Relaxed point defects in Zn2SiO4 (Pbca)

Each is one defect in a periodic cell, named by the atoms that it adds and removes. Nearby atoms may have rearranged, and its site needn't be the most stable one. Unless it was free, the lattice is the bulk crystal's, which may come from another functional.

Zn in place of one O atom (O63Si16Zn33), loosely relaxed in r2SCAN:
112
Lattice="-6.1082 0 -9.6774 -6.1082 0 9.6774 -6.1082 10.9045 0" pbc="T T T"
Si -11.432 9.628 -8.342
Zn -9.52 7.177 -7.783
O -11.187 8.217 -7.522
O -9.76 5.297 -7.442
O -11.554 10.842 -7.285
O -7.16 2.776 -6.956
Zn -8.839 1.782 -6.65
Si -6.929 4.111 -6.012
Zn -10.057 4.785 -5.59
Zn -11.292 10.191 -5.475
O -5.624 3.917 -5.061
O -8.204 4.416 -5.047
O -9.619 9.412 -4.964
O -13.174 9.822 -5.05
O -8.766 1.502 -4.683
O -12.659 6.893 -4.678
O -5.234 1.107 -4.595
O -10.025 6.563 -4.611
Zn -7.107 0.727 -4.101
Zn -8.124 6.223 -4.07
Si -10.054 1.282 -3.705
Si -3.926 1.377 -3.673
Si -11.356 6.806 -3.699
Zn -11.85 3.679 -3.065
Zn -5.736 3.806 -3.085
Zn -9.532 9.174 -2.966
O -4.092 2.737 -2.751
O -11.243 8.171 -2.774
O -10.211 2.596 -2.699
O -5.333 5.708 -2.728
O -15.948 10.896 -2.71
O -3.688 0.16 -2.608
O -11.557 5.564 -2.647
O -6.725 0.172 -2.28
O -8.52 5.615 -2.256
O -7.126 2.747 -2.161
O -14.405 8.196 -1.981
O -8.124 8.187 -2.033
Zn -8.82 3.723 -1.889
Zn -12.696 9.185 -1.886
Zn -6.443 9.144 -1.603
Si -6.977 1.394 -1.228
Si -14.366 6.758 -1.17
Si -8.34 6.81 -1.147
Zn -10.144 0.696 -0.896
Zn -4.041 0.757 -0.805
Zn -11.249 6.105 -0.811
Zn -5.284 6.139 -0.85
O -8.3 1.087 -0.318
O -2.206 1.174 -0.213
O -11.781 1.435 -0.16
O -5.701 1.525 -0.225
O -13.072 6.5 -0.243
O -7.088 6.485 -0.162
O -9.65 6.935 -0.194
O -15.666 6.866 -0.134
O -8.682 3.895 0.094
O -2.593 4.025 0.148
O -12.736 9.415 0.117
O -10.125 9.849 0.136
O -11.289 4.312 0.173
O -5.198 4.41 0.187
O -6.651 9.54 0.419
O -16.193 9.882 0.383
Zn -13.124 4.716 0.776
Zn -7.073 4.705 0.791
Zn -14.277 10.333 0.815
Zn -8.339 10.294 0.762
Si -9.966 4.043 1.082
Si -3.896 4.118 1.125
Si -11.417 9.525 1.069
Zn -5.761 1.74 1.732
Zn -11.873 1.757 1.809
Zn -9.512 7.162 1.809
O -4.092 2.743 2.012
O -11.198 8.18 1.987
O -10.164 2.726 2.066
O -9.677 5.255 2.131
O -11.677 10.753 2.128
O -12.787 5.319 2.588
O -6.671 5.268 2.611
O -14.66 10.759 2.649
O -8.527 10.827 2.591
O -7.115 2.702 2.726
O -8.138 8.205 2.74
O -14.244 8.186 2.793
Zn -12.531 7.206 3.012
Zn -6.49 7.165 3.028
Zn -8.812 1.73 3.078
Si -8.332 9.58 3.63
Si -6.886 4.036 3.668
Si -14.443 9.535 3.716
Zn -10.041 4.545 3.924
Zn -11.358 10.277 3.964
O -9.697 9.512 4.491
O -5.58 3.932 4.641
O -8.192 4.254 4.607
O -13.137 9.817 4.641
O -9.985 6.337 4.729
O -5.273 1.092 5.05
O -8.727 1.473 5.034
O -12.576 6.962 4.965
Zn -8.22 6.069 5.521
Zn -7.097 0.649 5.68
Si -11.133 6.871 5.78
Zn -10.027 8.918 6.327
O -8.486 5.588 7.399
O -6.809 0.107 7.512
O -7.119 2.708 7.597
Zn -8.799 3.713 7.861
Si -6.985 1.362 8.543
Zn -10.419 8.477 8.683

Zn in place of one O atom (O63Si16Zn33, charge +2), loosely relaxed in r2SCAN:
112
Lattice="-6.1082 0 -9.6774 -6.1082 0 9.6774 -6.1082 10.9045 0" pbc="T T T"
Si -11.384 9.585 -8.389
Zn -9.524 7.195 -7.887
O -9.821 5.313 -7.551
O -11.17 8.212 -7.521
O -11.541 10.812 -7.334
O -7.061 2.721 -6.789
Zn -8.815 1.767 -6.617
Si -6.992 4.158 -6.04
Zn -10.133 4.797 -5.72
Zn -11.301 10.231 -5.487
O -8.289 4.423 -5.118
O -5.658 4.323 -5.022
O -9.625 9.431 -4.957
O -13.16 9.863 -4.996
O -10.147 6.575 -4.706
O -12.736 6.935 -4.672
O -5.206 1.166 -4.592
O -8.744 1.506 -4.646
Zn -8.375 6.137 -4.087
Zn -7.065 0.786 -4.032
Si -3.896 1.4 -3.659
Si -11.423 6.831 -3.72
Si -10.017 1.345 -3.645
Zn -11.816 3.738 -3.063
Zn -9.567 9.201 -2.963
O -11.236 8.173 -2.777
O -10.2 2.686 -2.702
O -4.01 2.75 -2.716
O -9.761 0.138 -2.568
O -3.663 0.177 -2.595
O -5.489 5.429 -2.59
O -11.597 5.609 -2.649
O -8.541 5.589 -2.253
O -8.05 8.128 -2.3
O -6.743 0.129 -2.223
O -14.397 8.209 -2.132
O -7.179 2.656 -2.01
Zn -12.688 9.153 -1.885
Zn -5.516 3.598 -1.83
Zn -8.808 3.723 -1.834
Si -8.279 6.857 -1.253
Si -14.453 6.851 -1.21
Si -6.991 1.286 -1.115
Zn -5.173 6.404 -0.908
Zn -3.948 0.713 -0.763
Zn -10.077 0.794 -0.756
Zn -11.235 6.246 -0.846
O -13.117 6.594 -0.309
O -6.986 6.576 -0.291
O -9.57 7.053 -0.281
O -5.632 1.516 -0.22
O -15.731 6.956 -0.189
O -8.248 1.029 -0.121
O -2.126 1.15 -0.142
O -11.725 1.538 -0.078
O -8.64 3.949 0.144
O -2.553 3.997 0.112
O -11.25 4.423 0.146
O -5.17 4.354 0.052
O -12.708 9.419 0.133
O -16.263 9.84 0.23
O -10.08 9.856 0.216
O -6.59 9.463 0.323
Zn -13.11 4.801 0.645
Zn -7.034 4.842 0.756
Zn -14.372 10.137 0.794
Zn -8.255 10.269 0.85
Si -3.868 4.091 1.06
Si -9.95 4.158 1.08
Si -11.407 9.549 1.107
Zn -9.455 7.288 1.712
Zn -5.732 1.726 1.756
Zn -11.798 1.772 1.887
O -4.049 2.738 1.985
O -11.19 8.188 2.014
O -9.682 5.404 2.099
O -10.145 2.892 2.182
O -11.68 10.747 2.198
O -12.869 5.312 2.511
O -6.64 5.277 2.592
O -7.097 2.702 2.725
O -14.613 10.705 2.656
O -8.637 10.766 2.689
O -14.257 8.129 2.838
O -8.125 8.215 2.791
Zn -12.555 7.172 2.894
Zn -8.751 1.688 3.042
Zn -6.465 7.182 3.055
Si -6.864 4.039 3.652
Si -14.448 9.496 3.737
Zn -9.881 4.477 3.785
Si -8.349 9.542 3.754
Zn -11.222 10.307 4
O -5.574 3.916 4.632
O -8.159 4.284 4.608
O -9.683 9.362 4.697
O -13.105 9.701 4.714
O -10.087 6.267 4.935
O -8.691 1.467 5.036
O -12.663 6.806 5.044
O -5.231 1.052 5.111
Si -11.474 5.746 5.523
Zn -8.255 6.106 5.561
Zn -7.058 0.736 5.743
Zn -12.46 8.436 6.172
Zn -9.862 9.09 6.678
O -8.586 5.631 7.408
O -6.679 0.187 7.571
O -7.056 2.736 7.625
Zn -8.681 3.759 7.808
Zn -11.939 9.436 8.211
Si -6.921 1.425 8.615

Zn in place of one O atom (O63Si16Zn33, charge +4), relaxed in r2SCAN:
112
Lattice="-6.1082 0 -9.6774 -6.1082 0 9.6774 -6.1082 10.9045 0" pbc="T T T"
Si -11.499 9.558 -8.353
Zn -9.707 7.171 -7.867
O -9.842 5.277 -7.533
O -11.3 8.18 -7.493
O -11.754 10.744 -7.25
O -7.002 2.768 -6.763
Zn -8.755 1.917 -6.559
Si -6.929 4.253 -6.061
Zn -10.089 4.826 -5.662
Zn -11.448 10.192 -5.397
O -8.22 4.51 -5.131
O -9.672 9.412 -5.047
O -13.4 9.826 -4.824
O -10.117 6.575 -4.654
O -5.19 1.128 -4.552
O -8.746 1.584 -4.603
O -12.729 6.983 -4.624
Zn -8.287 6.269 -4.087
Zn -6.98 1.262 -3.926
Si -11.405 6.828 -3.688
Si -3.847 1.337 -3.636
Si -10.016 1.452 -3.576
Zn -11.849 3.739 -3.065
Zn -9.493 9.133 -3.122
Zn -14.672 9.668 -3.127
O -11.14 8.159 -2.752
O -3.995 2.663 -2.666
O -3.652 0.082 -2.598
O -9.761 0.172 -2.597
O -10.202 2.757 -2.631
O -11.647 5.617 -2.62
O -5.397 5.323 -2.534
O -8.539 5.607 -2.256
O -12.983 10.891 -2.25
O -7.194 2.527 -2.134
O -8.088 8.151 -2.138
O -14.131 8.209 -1.992
Zn -5.518 3.494 -1.782
Zn -8.773 3.744 -1.815
Zn -12.369 9.094 -1.642
Zn -6.899 9.425 -1.458
Si -8.3 6.807 -1.185
Si -7.072 1.182 -1.145
Si -14.398 6.854 -1.125
Zn -3.97 0.664 -0.786
Zn -11.214 6.089 -0.824
Zn -5.144 6.264 -0.84
Zn -10.194 0.604 -0.746
O -5.69 1.451 -0.297
O -6.975 6.554 -0.263
O -8.319 0.966 -0.155
O -2.152 1.104 -0.189
O -15.732 6.982 -0.188
O -9.603 6.973 -0.215
O -13.103 6.542 -0.115
O -11.769 1.475 -0.04
O -2.588 3.957 0.11
O -11.207 4.313 0.136
O -5.201 4.289 0.095
O -8.593 3.905 0.155
O -12.712 9.351 0.278
O -16.34 9.815 0.341
O -10.102 9.845 0.312
O -6.75 9.446 0.421
Zn -13.062 4.466 0.629
Zn -7.049 4.852 0.824
Zn -14.449 10.103 0.814
Zn -8.317 10.393 0.996
Si -9.912 4.079 1.095
Si -3.877 4.054 1.087
Si -11.414 9.607 1.229
Zn -5.818 1.833 1.645
Zn -9.515 7.24 1.738
Zn -12.895 7.146 1.833
Zn -11.756 1.713 1.936
O -4.051 2.685 1.987
O -9.681 5.353 2.097
O -10.125 2.832 2.19
O -11.25 8.249 2.217
O -11.73 10.866 2.201
O -12.821 5.307 2.407
O -6.679 5.302 2.64
O -14.664 10.731 2.632
O -14.333 8.142 2.688
O -7.101 2.733 2.756
O -8.226 8.233 2.81
O -8.816 10.825 2.823
Zn -8.733 1.684 3.076
Zn -6.556 7.182 3.107
Si -6.866 4.061 3.697
Si -14.47 9.482 3.659
Zn -9.861 4.514 3.813
Si -8.478 9.514 3.782
Zn -10.839 10.897 3.838
Zn -11.578 8.312 4.363
O -11.709 4.379 4.648
O -13.099 9.661 4.575
O -5.56 3.965 4.655
O -8.16 4.299 4.667
O -9.873 9.339 4.68
O -10.073 6.36 5.005
O -8.66 1.422 5.059
O -5.232 1.222 5.168
O -12.586 6.864 5.202
Zn -7.028 0.529 5.609
Si -11.451 5.768 5.602
Zn -8.234 6.117 5.625
O -6.65 0.226 7.507
O -8.493 5.648 7.481
O -7.044 2.79 7.706
Zn -8.705 3.768 7.784
Si -6.924 1.436 8.606

Zn in place of one O atom (O63Si16Zn33, charge +1, atomic moments summing to 0.6 μB), loosely relaxed in r2SCAN:
112
Lattice="-6.1082 0 -9.6774 -6.1082 0 9.6774 -6.1082 10.9045 0" pbc="T T T"
Si -11.345 9.519 -8.534
Zn -9.497 7.2 -7.884
O -11.165 8.195 -7.569
O -11.612 10.756 -7.492
O -9.81 5.337 -7.404
O -7.099 2.763 -6.993
Zn -8.682 1.68 -6.724
Si -6.944 4.105 -6.044
Zn -10.106 4.767 -5.556
Zn -11.273 10.22 -5.647
O -5.638 3.977 -5.084
O -8.237 4.377 -5.09
O -13.115 9.811 -5.073
O -9.634 9.416 -5.024
O -8.721 1.464 -4.747
O -5.199 1.069 -4.622
O -10.091 6.547 -4.604
O -12.695 6.942 -4.641
Zn -7.065 0.698 -4.096
Zn -8.228 6.162 -4.077
Si -10.035 1.363 -3.796
Si -3.902 1.367 -3.682
Si -11.394 6.824 -3.664
Zn -5.85 3.696 -3.16
Zn -9.52 9.165 -3.052
Zn -11.936 3.736 -3.022
O -10.256 2.711 -2.88
O -4.138 2.749 -2.804
O -9.852 0.127 -2.741
O -11.197 8.171 -2.733
O -3.607 0.153 -2.62
O -11.643 5.605 -2.601
O -5.541 5.558 -2.628
O -6.775 0.121 -2.253
O -7.312 2.668 -2.333
O -8.599 5.607 -2.251
O -8.135 8.167 -2.084
O -14.262 8.154 -2.047
Zn -8.921 3.731 -1.855
Zn -12.573 9.166 -1.764
Zn -6.454 9.164 -1.82
Si -7.105 1.39 -1.275
Si -8.339 6.809 -1.174
Si -14.452 6.791 -1.136
Zn -10.14 0.579 -0.881
Zn -11.291 6.175 -0.778
Zn -5.199 6.168 -0.818
Zn -3.827 0.641 -0.747
O -8.354 1.062 -0.298
O -11.663 1.522 -0.235
Zn -5.321 2.33 -0.174
O -13.144 6.547 -0.198
O -7.03 6.494 -0.242
O -15.764 6.867 -0.161
O -9.627 6.942 -0.182
O -1.981 0.998 -0.143
O -8.71 3.956 0.124
O -6.518 9.354 0.15
O -2.608 3.966 0.227
O -11.302 4.377 0.19
O -12.646 9.497 0.199
O -16.145 9.772 0.209
O -10.034 9.803 0.24
O -5.209 4.248 0.289
Zn -13.141 4.74 0.749
Zn -7.13 4.801 0.823
Zn -8.155 10.114 0.796
Zn -14.315 10.266 0.79
Si -9.998 4.086 1.121
Si -11.348 9.599 1.178
Si -3.857 4.095 1.254
Zn -11.83 1.73 1.729
Zn -9.511 7.199 1.784
O -10.18 2.751 2.065
O -11.175 8.244 2.131
O -4.057 2.738 2.18
O -9.73 5.306 2.187
O -11.58 10.783 2.281
O -12.826 5.327 2.572
O -6.72 5.331 2.624
O -8.562 10.708 2.598
O -14.658 10.774 2.63
O -14.235 8.196 2.744
O -8.114 8.169 2.737
O -7.151 2.763 2.835
Zn -5.552 1.691 2.932
Zn -12.567 7.181 3.019
Zn -8.839 1.75 3.05
Zn -6.423 7.208 3.079
Si -6.983 4.147 3.718
Si -14.446 9.535 3.677
Si -8.305 9.51 3.676
Zn -10.098 4.78 4.026
Zn -11.301 9.905 4.049
O -13.141 9.789 4.631
O -5.665 3.969 4.667
O -8.272 4.416 4.655
O -9.597 9.358 4.662
O -5.227 1.082 4.881
O -8.702 1.5 5.022
O -12.682 6.936 5.001
O -10.089 6.532 5.053
Zn -7.082 0.647 5.616
Zn -8.248 6.176 5.653
Si -11.392 6.786 5.989
Zn -9.5 9.138 6.633
O -11.188 8.128 6.928
O -6.642 0.154 7.424
O -8.58 5.573 7.475
O -7.171 2.707 7.621
Zn -8.861 3.685 7.904
Si -6.882 1.355 8.519

Zn in place of one O atom (O63Si16Zn33, charge +3, atomic moments summing to 0.6 μB), relaxed in r2SCAN:
112
Lattice="-6.1082 0 -9.6774 -6.1082 0 9.6774 -6.1082 10.9045 0" pbc="T T T"
Si -11.455 9.565 -8.455
Zn -9.556 7.192 -7.891
O -9.836 5.307 -7.579
O -11.231 8.17 -7.632
O -11.62 10.769 -7.376
O -7.076 2.711 -6.735
Zn -8.844 1.768 -6.61
Si -7.007 4.176 -6.014
Zn -10.121 4.806 -5.727
Zn -11.388 10.294 -5.493
O -8.307 4.399 -5.077
O -5.671 4.316 -4.998
O -9.721 9.439 -5.017
O -13.219 9.8 -5.036
O -10.145 6.565 -4.703
O -12.748 6.94 -4.687
O -5.207 1.23 -4.606
O -8.763 1.441 -4.603
Zn -8.335 6.222 -4.091
Zn -6.968 1.432 -3.981
Si -3.887 1.403 -3.651
Si -11.435 6.786 -3.733
Si -10.061 1.227 -3.634
Zn -14.415 9.75 -3.45
Zn -11.81 3.647 -3.108
Zn -9.554 9.154 -3.08
O -11.232 8.118 -2.768
O -4.007 2.725 -2.674
O -11.624 5.538 -2.69
O -3.739 0.127 -2.634
O -10.214 2.516 -2.593
O -5.491 5.434 -2.594
O -15.879 10.875 -2.57
O -6.863 0.01 -2.302
O -8.594 5.575 -2.271
O -7.159 2.555 -2.165
O -8.155 8.143 -2.136
O -14.369 8.324 -2.007
Zn -8.809 3.704 -1.882
Zn -5.514 3.611 -1.841
Zn -6.604 9.202 -1.706
Zn -12.408 9.091 -1.624
Si -7.027 1.202 -1.176
Si -14.431 6.844 -1.221
Si -8.369 6.793 -1.201
Zn -11.271 6.1 -0.87
Zn -5.252 6.363 -0.893
Zn -3.997 0.673 -0.795
Zn -10.135 0.974 -0.801
O -5.698 1.446 -0.265
O -7.063 6.513 -0.258
O -13.123 6.584 -0.308
O -15.771 7.023 -0.269
O -8.307 1.015 -0.211
O -2.193 1.126 -0.219
O -9.665 6.94 -0.238
O -11.813 1.491 -0.095
O -5.211 4.332 0.04
O -8.675 3.875 0.098
O -2.58 4.034 0.077
O -11.294 4.348 0.165
O -12.723 9.45 0.236
O -16.261 9.846 0.221
O -10.135 9.817 0.216
O -6.65 9.455 0.254
Zn -13.14 4.793 0.7
Zn -7.09 4.781 0.79
Zn -14.385 10.198 0.845
Zn -8.3 10.258 0.786
Si -3.892 4.082 1.036
Si -9.971 4.087 1.071
Si -11.403 9.543 1.206
Zn -9.536 7.208 1.74
Zn -5.725 1.679 1.771
Zn -11.859 1.747 1.875
O -4.055 2.721 1.948
O -10.181 2.818 2.149
O -9.651 5.314 2.096
O -11.214 8.175 2.095
O -11.629 10.74 2.287
O -12.903 5.328 2.535
O -6.631 5.257 2.597
O -14.724 10.745 2.639
O -8.586 10.807 2.608
O -7.105 2.691 2.691
O -8.142 8.213 2.666
O -14.309 8.177 2.771
Zn -12.613 7.214 3.04
Zn -6.492 7.168 3.016
Zn -8.774 1.711 3.054
Si -6.858 4.01 3.643
Si -8.369 9.539 3.605
Si -14.509 9.524 3.709
Zn -9.914 4.455 3.812
Zn -11.322 10.086 4.128
O -5.554 3.87 4.61
O -8.157 4.255 4.597
O -9.614 9.375 4.65
O -13.202 9.759 4.658
O -10.108 6.253 4.901
O -8.712 1.488 5.037
O -12.695 6.808 5.019
O -5.242 0.984 5.116
Si -11.517 5.808 5.515
Zn -8.281 6.092 5.479
Zn -7.1 0.63 5.645
O -8.559 5.682 7.357
O -6.733 0.153 7.497
O -7.075 2.71 7.586
Zn -8.66 3.792 7.776
Zn -10.171 9.008 8.111
Si -6.975 1.384 8.557

Zn in place of one O atom (O63Si16Zn33, charge -1, atomic moments summing to 0.6 μB), loosely relaxed in r2SCAN:
112
Lattice="-6.1082 0 -9.6774 -6.1082 0 9.6774 -6.1082 10.9045 0" pbc="T T T"
Si -11.348 9.507 -8.515
Zn -9.469 7.237 -7.886
O -11.168 8.19 -7.54
O -11.633 10.742 -7.478
O -9.781 5.419 -7.351
O -7.138 2.738 -6.94
Zn -8.806 1.694 -6.68
Si -6.973 4.095 -6.016
Zn -10.136 4.713 -5.558
Zn -11.3 10.178 -5.632
O -8.268 4.385 -5.073
O -5.69 3.964 -5.038
O -9.631 9.403 -5.014
O -13.152 9.808 -5.035
O -8.765 1.429 -4.727
O -5.202 1.009 -4.639
O -10.108 6.532 -4.597
O -12.719 6.914 -4.607
Zn -7.079 0.74 -4.053
Zn -8.241 6.164 -4.084
Si -3.875 1.376 -3.758
Si -10.049 1.343 -3.73
Si -11.399 6.815 -3.651
O -4.031 2.875 -3.138
Zn -5.86 3.625 -3.078
Zn -11.992 3.715 -3
Zn -9.541 9.245 -3.009
O -10.309 2.685 -2.809
O -9.787 0.098 -2.686
O -11.2 8.182 -2.741
O -3.573 0.24 -2.604
O -5.581 5.535 -2.596
O -11.633 5.6 -2.576
O -7.51 2.617 -2.515
O -6.737 0.184 -2.201
O -8.623 5.632 -2.244
O -14.248 8.108 -2.094
O -8.148 8.188 -2.072
Zn -8.966 3.756 -1.856
Zn -12.6 9.21 -1.811
Zn -6.445 9.152 -1.806
Si -7.1 1.526 -1.285
Si -8.336 6.824 -1.165
Si -14.435 6.764 -1.144
Zn -10.095 0.588 -0.847
Zn -11.273 6.193 -0.763
Zn -5.173 6.173 -0.802
Zn -3.742 0.854 -0.67
Zn -5.231 2.552 -0.495
O -8.32 1.088 -0.273
O -11.603 1.546 -0.211
O -7.029 6.497 -0.241
O -13.122 6.566 -0.201
O -15.737 6.913 -0.165
O -9.612 6.954 -0.159
O -1.868 0.968 -0.032
O -8.716 3.974 0.135
O -11.287 4.398 0.214
O -6.519 9.319 0.171
O -12.647 9.437 0.16
O -16.145 9.766 0.236
O -10.034 9.849 0.188
O -2.553 4.019 0.341
O -5.16 4.405 0.342
Zn -13.105 4.793 0.791
Zn -7.099 4.772 0.817
Zn -8.175 10.081 0.814
Zn -14.28 10.266 0.757
Si -9.994 4.079 1.149
Si -11.335 9.549 1.12
Si -3.835 4.16 1.321
Zn -11.877 1.72 1.76
Zn -5.69 1.709 1.753
Zn -9.487 7.16 1.821
O -11.158 8.184 2.043
O -10.19 2.732 2.075
O -9.734 5.279 2.237
O -11.607 10.733 2.218
O -4.084 2.885 2.333
O -12.807 5.331 2.623
O -6.701 5.3 2.633
O -14.67 10.73 2.598
O -8.584 10.706 2.617
O -7.115 2.729 2.756
O -14.21 8.186 2.776
O -8.103 8.163 2.762
Zn -8.784 1.72 2.991
Zn -12.525 7.209 3.057
Zn -6.42 7.168 3.11
Si -6.952 4.068 3.691
Si -14.432 9.536 3.694
Si -8.333 9.508 3.699
Zn -11.285 10.189 4.049
Zn -10.114 4.674 4.08
O -8.263 4.34 4.608
O -9.653 9.339 4.642
O -13.13 9.79 4.636
O -5.694 3.975 4.718
O -8.68 1.394 4.934
O -5.244 1.047 5.016
O -12.674 6.93 5.027
O -10.079 6.459 5.104
Zn -7.064 0.659 5.644
Zn -8.233 6.031 5.702
Si -11.392 6.745 6.017
Zn -9.51 9.109 6.606
O -11.18 8.088 6.964
O -6.625 0.144 7.472
O -8.576 5.487 7.54
O -7.197 2.693 7.69
Zn -9.005 3.525 8.06
Si -6.838 1.348 8.569

Zn in place of one O atom (O63Si16Zn33, charge -4), loosely relaxed in r2SCAN:
112
Lattice="-6.1082 0 -9.6774 -6.1082 0 9.6774 -6.1082 10.9045 0" pbc="T T T"
Si -11.47 9.577 -8.416
Zn -9.547 7.13 -7.789
O -11.21 8.188 -7.561
O -9.762 5.253 -7.409
O -11.623 10.812 -7.372
O -7.15 2.693 -6.93
Zn -8.818 1.697 -6.594
Si -6.923 4.036 -6.005
Zn -10.105 4.639 -5.6
Zn -11.253 10.259 -5.565
O -5.625 3.855 -5.051
O -8.239 4.307 -5.08
O -9.684 9.32 -5.039
O -13.044 9.832 -5.032
O -10.094 6.46 -4.674
O -5.231 1.076 -4.559
O -8.684 1.483 -4.648
O -12.693 6.91 -4.647
Zn -8.223 6.073 -4.08
Zn -7.076 0.665 -3.927
Si -3.911 1.321 -3.652
Si -9.99 1.389 -3.678
Si -11.371 6.758 -3.706
Zn -9.471 9.117 -3.076
Zn -11.921 3.684 -3.042
Zn -5.825 3.663 -2.927
O -10.19 2.77 -2.799
O -11.131 8.089 -2.762
O -3.653 0.068 -2.635
O -9.713 0.208 -2.581
O -4.118 2.58 -2.638
O -11.626 5.554 -2.636
O -7.306 2.39 -2.198
O -8.701 5.677 -2.236
O -14.209 8.101 -2.084
O -8.076 8.233 -2.075
O -12.79 10.867 -2.132
Zn -5.724 5.717 -1.978
Zn -8.706 3.734 -1.844
Zn -12.495 9.017 -1.698
Si -8.283 6.875 -1.179
Si -7.032 1.199 -1.115
Si -14.319 6.746 -1.136
Zn -10.175 0.641 -0.756
Zn -4.086 0.718 -0.839
Zn -11.118 6.124 -0.838
O -6.907 6.461 -0.42
O -12.982 6.456 -0.26
O -8.318 0.959 -0.155
O -2.234 1.104 -0.247
O -11.827 1.477 -0.188
O -5.747 1.422 -0.131
O -15.526 6.927 -0.06
O -9.522 7 -0.128
O -11.18 4.339 0.138
O -2.522 3.923 0.24
O -8.576 3.952 0.164
O -5.104 4.249 0.213
O -10.16 9.857 0.224
O -12.717 9.344 0.283
O -6.666 9.475 0.32
O -16.246 9.828 0.346
Zn -13.037 4.668 0.72
Zn -6.869 4.787 0.659
Zn -8.326 10.236 0.748
Zn -14.373 10.12 0.844
Si -9.899 4.06 1.109
Si -3.854 4.047 1.177
Si -11.397 9.525 1.228
Zn -11.883 1.754 1.774
Zn -5.757 1.682 1.856
Zn -9.455 7.165 1.856
O -10.161 2.694 1.992
O -4.068 2.69 2.118
O -11.152 8.151 2.105
O -9.73 5.262 2.206
O -11.615 10.7 2.342
O -12.792 5.227 2.567
O -6.708 5.274 2.57
O -14.803 10.752 2.625
O -8.47 10.766 2.599
O -14.257 8.209 2.73
O -7.159 2.696 2.79
O -8.077 8.189 2.794
Zn -12.598 7.132 2.925
Zn -8.852 1.73 3.056
Zn -6.438 7.139 3.078
Si -6.981 4.083 3.661
Si -14.502 9.54 3.673
Si -8.217 9.571 3.684
Zn -10.153 4.772 4.063
Zn -11.292 10.016 4.24
O -8.274 4.402 4.595
O -13.262 9.932 4.599
O -5.69 3.935 4.65
O -9.456 9.53 4.683
O -12.75 6.811 4.844
O -10.109 6.574 4.942
O -8.746 1.517 5.03
O -5.176 1.054 5.071
Zn -7.045 0.761 5.576
Zn -8.298 6.194 5.626
Si -11.434 7.101 5.823
O -11.414 8.744 5.91
Zn -9.592 9.184 6.669
O -6.781 0.205 7.425
O -8.559 5.562 7.468
O -7.208 2.761 7.632
Zn -12.435 9.245 7.766
Zn -8.953 3.727 7.954
Si -7.028 1.387 8.515
Zn -10.762 7.938 8.663

Zn in place of one O atom (O63Si16Zn33, charge -3, atomic moments summing to 0.6 μB), loosely relaxed in r2SCAN:
112
Lattice="-6.1082 0 -9.6774 -6.1082 0 9.6774 -6.1082 10.9045 0" pbc="T T T"
Si -11.468 9.573 -8.413
Zn -9.541 7.142 -7.782
O -11.209 8.191 -7.546
O -9.774 5.265 -7.417
O -11.613 10.814 -7.375
O -7.154 2.708 -6.946
Zn -8.825 1.71 -6.607
Si -6.931 4.044 -6.011
Zn -10.113 4.651 -5.612
Zn -11.251 10.257 -5.566
O -5.633 3.863 -5.055
O -8.25 4.306 -5.089
O -9.681 9.326 -5.025
O -13.048 9.831 -5.039
O -8.689 1.483 -4.657
O -10.093 6.465 -4.666
O -5.229 1.078 -4.563
O -12.693 6.908 -4.645
Zn -8.229 6.056 -4.071
Zn -7.074 0.674 -3.941
Si -3.912 1.326 -3.651
Si -9.99 1.385 -3.68
Si -11.373 6.757 -3.701
Zn -9.483 9.125 -3.063
Zn -11.916 3.68 -3.047
Zn -5.837 3.681 -2.957
O -10.191 2.762 -2.795
O -4.119 2.601 -2.654
O -11.14 8.084 -2.748
O -3.664 0.077 -2.624
O -9.709 0.201 -2.586
O -11.629 5.549 -2.637
O -7.3 2.406 -2.194
O -8.717 5.665 -2.231
O -14.219 8.107 -2.086
O -8.084 8.218 -2.082
O -12.797 10.874 -2.141
Zn -5.693 5.7 -1.903
Zn -8.713 3.726 -1.839
Zn -12.502 9.029 -1.702
Si -8.295 6.864 -1.18
Si -7.033 1.206 -1.119
Si -14.321 6.749 -1.138
Zn -10.177 0.628 -0.761
Zn -4.086 0.717 -0.824
Zn -11.123 6.106 -0.84
O -6.927 6.451 -0.411
O -12.977 6.468 -0.275
O -8.321 0.961 -0.159
O -2.233 1.112 -0.247
O -11.823 1.474 -0.186
O -5.748 1.423 -0.131
O -15.517 6.934 -0.053
O -9.539 6.994 -0.133
O -2.524 3.944 0.23
O -8.594 3.953 0.167
O -11.196 4.339 0.157
O -5.106 4.292 0.178
O -10.156 9.852 0.233
O -12.713 9.344 0.278
O -6.666 9.472 0.322
O -16.24 9.812 0.345
Zn -13.05 4.693 0.732
Zn -6.885 4.777 0.669
Zn -8.321 10.247 0.749
Zn -14.367 10.127 0.845
Si -9.909 4.063 1.121
Si -3.863 4.067 1.158
Si -11.398 9.522 1.233
Zn -11.882 1.755 1.775
Zn -9.458 7.168 1.849
Zn -5.756 1.674 1.856
O -10.163 2.702 2.012
O -4.077 2.704 2.092
O -11.155 8.148 2.111
O -9.734 5.269 2.213
O -11.62 10.696 2.346
O -12.8 5.25 2.576
O -6.714 5.273 2.573
O -14.79 10.741 2.632
O -8.473 10.774 2.598
O -7.16 2.691 2.786
O -14.245 8.194 2.756
O -8.08 8.191 2.781
Zn -12.577 7.142 2.983
Zn -8.853 1.719 3.057
Zn -6.442 7.139 3.077
Si -6.98 4.076 3.66
Si -14.495 9.531 3.687
Si -8.219 9.573 3.674
Zn -10.151 4.767 4.066
Zn -11.293 10.013 4.253
O -5.688 3.935 4.648
O -8.274 4.39 4.596
O -13.25 9.91 4.614
O -9.462 9.517 4.671
O -12.733 6.794 4.902
O -8.743 1.504 5.031
O -10.096 6.559 4.971
O -5.181 1.052 5.075
Zn -7.048 0.748 5.582
Zn -8.283 6.171 5.629
Si -11.408 7.074 5.871
O -11.391 8.721 5.952
Zn -9.564 9.187 6.648
O -6.783 0.199 7.43
O -8.561 5.563 7.47
O -7.2 2.76 7.628
Zn -12.443 9.238 7.77
Zn -8.943 3.718 7.949
Si -7.024 1.386 8.515
Zn -10.764 7.955 8.699
